Relaxed surfaces of TaS3 (P21/m)

Miller indices refer to the conventional cell with roughly a = 9.5 Å, b = 3.3 Å, c = 14.7 Å, beta = 107.5°. A slab's termination, or an adsorbate's site, needn't be the most stable one. Unless it was free, the lattice is the bulk crystal's, which may come from another functional.

A (10-1) slab (18 S and 6 Ta atoms), relaxed in RPBE:
24
Lattice="3.3494 0 0 0 14.9351 0 0 0 22.2719" pbc="T T F"
S 2.512 13.588 7.372
S 0.837 5.488 8.136
S 0.837 8.182 8.162
S 0.837 3.337 8.334
S 0.837 10.99 8.254
S 2.512 0.244 8.734
Ta 0.837 13.351 9.271
Ta 2.512 9.497 9.439
Ta 2.512 4.545 9.797
S 2.512 7.013 10.604
S 2.512 12.087 10.639
S 2.512 2.203 10.923
S 0.837 9.476 11.348
S 0.837 14.526 11.633
S 0.837 4.666 11.668
Ta 0.837 7.134 12.475
Ta 0.837 2.182 12.832
Ta 2.512 13.262 13.001
S 0.837 11.434 13.538
S 2.512 8.341 13.937
S 2.512 0.688 14.018
S 2.512 3.496 14.11
S 2.512 6.19 14.136
S 0.837 13.025 14.9

A (10-1) slab with N added as an adsorbate (1 N, 36 S and 12 Ta atoms), relaxed in RPBE with the first 26 atoms held:
49
Lattice="6.6987 0 0 0 14.9351 0 0 0 22.2719" pbc="T T F"
S 2.512 13.588 6.122
S 5.861 13.588 6.122
S 0.837 5.488 6.886
S 4.187 5.488 6.886
S 0.837 8.182 6.912
S 4.187 8.182 6.912
S 0.837 10.99 7.004
S 4.187 10.99 7.004
S 0.837 3.337 7.084
S 4.187 3.337 7.084
S 2.512 0.244 7.484
S 5.861 0.244 7.484
Ta 0.837 13.351 8.021
Ta 4.187 13.351 8.021
Ta 2.512 9.497 8.189
Ta 5.861 9.497 8.189
Ta 2.512 4.545 8.547
Ta 5.861 4.545 8.547
S 2.512 7.013 9.354
S 5.861 7.013 9.354
S 2.512 12.087 9.389
S 5.861 12.087 9.389
S 2.512 2.203 9.673
S 5.861 2.203 9.673
S 0.837 9.476 10.098
S 4.187 9.476 10.098
S 0.832 4.702 10.387
S 4.184 4.676 10.431
S 0.827 14.494 10.363
S 4.169 14.525 10.389
Ta 0.825 7.143 11.209
Ta 4.2 7.133 11.221
Ta 0.933 2.137 11.596
Ta 4.129 2.274 11.707
Ta 2.499 13.239 11.754
Ta 5.845 13.265 11.753
S 0.816 11.418 12.255
S 4.181 11.417 12.254
N 2.364 3.282 12.453
S 2.508 8.274 12.742
S 5.851 8.339 12.682
S 2.48 0.593 12.814
S 5.86 0.7 12.786
S 6.053 3.529 12.828
S 5.888 6.142 12.851
S 2.512 6.196 12.859
S 0.818 12.995 13.643
S 4.179 12.992 13.646
S 3.274 3.206 13.864

A (10-1) slab with N added as an adsorbate (1 N, 36 S and 12 Ta atoms), relaxed in RPBE with the first 26 atoms held:
49
Lattice="6.6987 0 0 0 14.9351 0 0 0 22.2719" pbc="T T F"
S 2.512 13.588 6.122
S 5.861 13.588 6.122
S 0.837 5.488 6.886
S 4.187 5.488 6.886
S 0.837 8.182 6.912
S 4.187 8.182 6.912
S 0.837 10.99 7.004
S 4.187 10.99 7.004
S 0.837 3.337 7.084
S 4.187 3.337 7.084
S 2.512 0.244 7.484
S 5.861 0.244 7.484
Ta 0.837 13.351 8.021
Ta 4.187 13.351 8.021
Ta 2.512 9.497 8.189
Ta 5.861 9.497 8.189
Ta 2.512 4.545 8.547
Ta 5.861 4.545 8.547
S 2.512 7.013 9.354
S 5.861 7.013 9.354
S 2.512 12.087 9.389
S 5.861 12.087 9.389
S 2.512 2.203 9.673
S 5.861 2.203 9.673
S 0.837 9.476 10.098
S 4.187 9.476 10.098
S 0.836 4.672 10.416
S 4.186 4.673 10.415
S 0.835 14.551 10.388
S 4.211 14.471 10.455
Ta 0.838 7.142 11.226
Ta 4.186 7.14 11.228
Ta 0.824 2.208 11.573
Ta 4.179 2.206 11.562
Ta 2.438 13.262 11.8
Ta 5.967 13.219 11.885
S 0.858 11.322 12.272
S 4.174 11.488 12.322
S 2.513 8.348 12.685
S 5.862 8.351 12.683
S 2.502 0.732 12.766
S 5.85 0.739 12.76
S 2.507 3.515 12.86
S 5.848 3.507 12.863
S 2.511 6.183 12.874
S 5.86 6.198 12.879
N 0.081 12.057 13.643
S 4.148 13.1 13.646
S 0.969 13.534 13.789

A (10-1) slab (36 S and 12 Ta atoms), relaxed in RPBE with the first 26 atoms held:
48
Lattice="6.6987 0 0 0 14.9351 0 0 0 22.2719" pbc="T T F"
S 2.512 13.588 6.122
S 5.861 13.588 6.122
S 0.837 5.488 6.886
S 4.187 5.488 6.886
S 0.837 8.182 6.912
S 4.187 8.182 6.912
S 0.837 10.99 7.004
S 4.187 10.99 7.004
S 0.837 3.337 7.084
S 4.187 3.337 7.084
S 2.512 0.244 7.484
S 5.861 0.244 7.484
Ta 0.837 13.351 8.021
Ta 4.187 13.351 8.021
Ta 2.512 9.497 8.189
Ta 5.861 9.497 8.189
Ta 2.512 4.545 8.547
Ta 5.861 4.545 8.547
S 2.512 7.013 9.354
S 5.861 7.013 9.354
S 2.512 12.087 9.389
S 5.861 12.087 9.389
S 2.512 2.203 9.673
S 5.861 2.203 9.673
S 0.837 9.476 10.098
S 4.187 9.476 10.098
S 0.837 4.667 10.417
S 4.187 4.667 10.417
S 0.838 14.526 10.382
S 4.187 14.526 10.381
Ta 0.837 7.131 11.229
Ta 4.187 7.131 11.229
Ta 0.838 2.184 11.581
Ta 4.187 2.184 11.582
Ta 2.513 13.262 11.753
Ta 5.861 13.263 11.753
S 0.837 11.439 12.271
S 4.187 11.437 12.27
S 2.512 8.34 12.684
S 5.861 8.339 12.685
S 2.512 0.691 12.769
S 5.861 0.692 12.769
S 2.512 3.5 12.862
S 5.861 3.5 12.862
S 2.512 6.175 12.875
S 5.861 6.173 12.875
S 4.187 13.022 13.649
S 0.838 13.022 13.65
